Relaxed structures: I41md NbP(001) on Fm-3m Al(111)

3 cells of NbP(001) on 5 of Al(111), with [1-10] along [1-21]; the film is strained by +3.3% and −0.6% in the plane and −1.1% along its normal. The learned potential PET-MAD placed the film on the substrate, for up to three pairs of terminations. DFT then relaxed up to 6 Å on each side of the interface, with the rest of the substrate held and the rest of the film rigid, and the same atoms of each slab alone.

The interface (30 Al, 15 Nb and 15 P atoms), relaxed in r2SCAN+rVV10:
60
Lattice="0 4.8717 0 -7.0317 -2.4359 0 0 0 40.32" pbc="T T F"
Al -5.627 -1.633 7.251
Al -4.221 0.803 7.251
Al -1.408 0.803 7.251
Al -2.814 3.239 7.251
Al -0.002 3.239 7.251
Al -7.03 -0.816 9.57
Al -4.217 -0.816 9.57
Al -5.624 1.62 9.57
Al -2.811 1.62 9.57
Al -1.405 4.056 9.57
Al -5.625 0 11.866
Al -2.813 0 11.866
Al 0 0 11.866
Al -4.219 2.436 11.866
Al -1.406 2.436 11.866
Al -5.625 -1.624 14.163
Al -4.219 0.812 14.163
Al -1.406 0.812 14.163
Al -2.813 3.248 14.163
Al 0 3.248 14.163
Al -4.222 -0.854 16.513
Al -2.827 1.576 16.478
Al -0.003 1.586 16.524
Al -1.398 4.016 16.479
Al -5.63 1.577 16.55
Al -6.981 -2.406 18.792
Al -2.736 -0.119 18.782
Al -1.476 2.317 18.787
Al -4.246 2.466 18.78
Al -5.626 0.091 18.883
Nb -5.61 -1.348 21.112
Nb -3.285 1.212 21.073
Nb -0.931 3.648 21.057
P -5.626 1.107 21.958
P -0.935 1.203 21.951
P -3.265 3.635 21.958
Nb -4.449 -0.055 23.861
Nb -6.794 2.382 23.852
Nb -2.101 2.392 23.853
P -6.793 -0.055 24.791
P -2.102 -0.045 24.788
P -4.449 2.382 24.785
Nb -5.619 1.166 26.677
Nb -0.931 1.166 26.677
Nb -3.275 3.602 26.677
P -5.619 -1.268 27.6
P -3.275 1.168 27.6
P -0.931 3.604 27.6
Nb -6.79 -0.049 29.478
Nb -2.102 -0.049 29.478
Nb -4.446 2.386 29.478
P -4.445 -0.05 30.425
P -6.789 2.386 30.425
P -2.101 2.386 30.425
Nb -5.616 -1.264 32.353
Nb -3.272 1.172 32.353
Nb -0.928 3.608 32.353
P -5.618 1.171 33.212
P -0.93 1.171 33.212
P -3.274 3.607 33.212

The strained slab of I41md NbP(001) alone (15 Nb and 15 P atoms), relaxed in r2SCAN+rVV10:
30
Lattice="0 4.8717 0 -7.0317 -2.4359 0 0 0 25.6" pbc="T T F"
Nb -5.63 -1.331 6.694
Nb -3.286 1.106 6.694
Nb -0.942 3.542 6.693
P -5.63 1.105 7.496
P -0.942 1.106 7.496
P -3.286 3.542 7.496
Nb -4.458 -0.112 9.403
Nb -6.802 2.324 9.402
Nb -2.114 2.324 9.402
P -6.802 -0.112 10.337
P -2.114 -0.112 10.337
P -4.458 2.324 10.337
Nb -5.63 1.106 12.222
Nb -0.942 1.106 12.222
Nb -3.286 3.542 12.222
P -5.629 -1.328 13.146
P -3.285 1.107 13.146
P -0.941 3.543 13.146
Nb -6.8 -0.11 15.023
Nb -2.112 -0.11 15.023
Nb -4.456 2.326 15.023
P -4.456 -0.11 15.971
P -6.8 2.326 15.971
P -2.112 2.326 15.971
Nb -5.626 -1.324 17.899
Nb -3.282 1.112 17.899
Nb -0.938 3.548 17.899
P -5.629 1.111 18.758
P -0.941 1.111 18.758
P -3.285 3.547 18.758
